Crystal record: Ta2CrTe6 (C2/m)

The starting structure is a guess, made by putting other elements into another crystal's structure, and relaxing or resizing it with learned potentials.

Method
rVV10: plane-wave DFT (our DFT code), gave the structure
HSE06: hybrid DFT (our DFT code), at the rVV10 geometry
rMS-RPBEl: meta-GGA DFT (VASP), at the rVV10 geometry

Computing times, on virtual CPUs of a shared AMD EPYC server
Method | k-points | One run
rVV10 (our DFT code) | 8×4×8 | 1.8 min on 2 CPUs
rMS-RPBEl (VASP) | 8×4×8 | not given
r2SCAN+rVV10 (VASP) | 8×4×8 | not given
HSE06 (our DFT code) | 8×4×8 | 5.2 min on 16 CPUs
PBEsol+DMFT (w2dynamics) | 10×4×10 | not given
One run is the wall time to compute the 9-atom cell from scratch, at fixed geometry with those k-points, plus any analysis of its bands, orbitals and charges, which differs between methods. DMFT's k-points and times are for primitive cells, which can have fewer atoms, and one run covers its bands and all the iterations of its loop.

A machine-learned potential finds that this structure, once disturbed, distorts and gains at least 20 meV per atom. HSE06 tends to make a metal's bands too wide and its moments too large, so a GGA is often nearer to measurement. rMS-RPBEl is a regularised meta-GGA “made simple”, meant for molecules on metals. The density of states is a broadened average over interpolated bands, and can be 20% or more from the value at the Fermi level itself. Bulk Ta2CrTe6 was computed with parallel spins. At its relaxed geometry under rVV10, the lower of two antiparallel starts ends within 15 meV per magnetic atom, so the true order is left open. The geometry comes from the rVV10 functional, which tends to make lattice constants too large, by up to about 3%.

Structure
data_Ta2CrTe6
_symmetry_space_group_name_H-M 'C2/m'
_symmetry_Int_Tables_number 12
_cell_length_a 17.291
_cell_length_b 3.748
_cell_length_c 8.246
_cell_angle_alpha 90
_cell_angle_beta 108.78
_cell_angle_gamma 90
loop_
_atom_site_label
_atom_site_fract_x
_atom_site_fract_y
_atom_site_fract_z
Cr1 0 0 0
Te1 0.168 0 0.0919
Te2 0.1537 0 0.5946
Te3 0.5017 0 0.2406
Ta1 0.3217 0 0.6403

Properties
Formation energy (eV/atom): rVV10 gives −0.192
Spin moment per atom (μB): rVV10 gives 0.31, HSE06 gives 0.48, rMS-RPBEl gives 0.34
Volume per atom (Å³): rVV10 gives 28.11
Density of states at E_F (states/eV per atom): rVV10 gives 0.66, HSE06 gives 0.30, rMS-RPBEl gives 0.58

It has no band gap in rVV10, and the states at the Fermi level are mainly Ta d and Te p. It has none in HSE06 either. r2SCAN+rVV10 in the program VASP disagrees on the formation energy, giving −0.375 eV/atom. Dynamical mean-field theory (PBEsol+DMFT in w2dynamics; U = 4.5 eV and J = 0.7 eV on Cr d; a static U of 2 eV on Te p) describes the paramagnet at 600 K. Such results depend on U and J, and some true Mott insulators stay metals. The paramagnet is a metal whose carriers scatter off the localised d electrons of Cr, so no mass enhancement is given. It has unscreened d moments of up to 3.3 μB.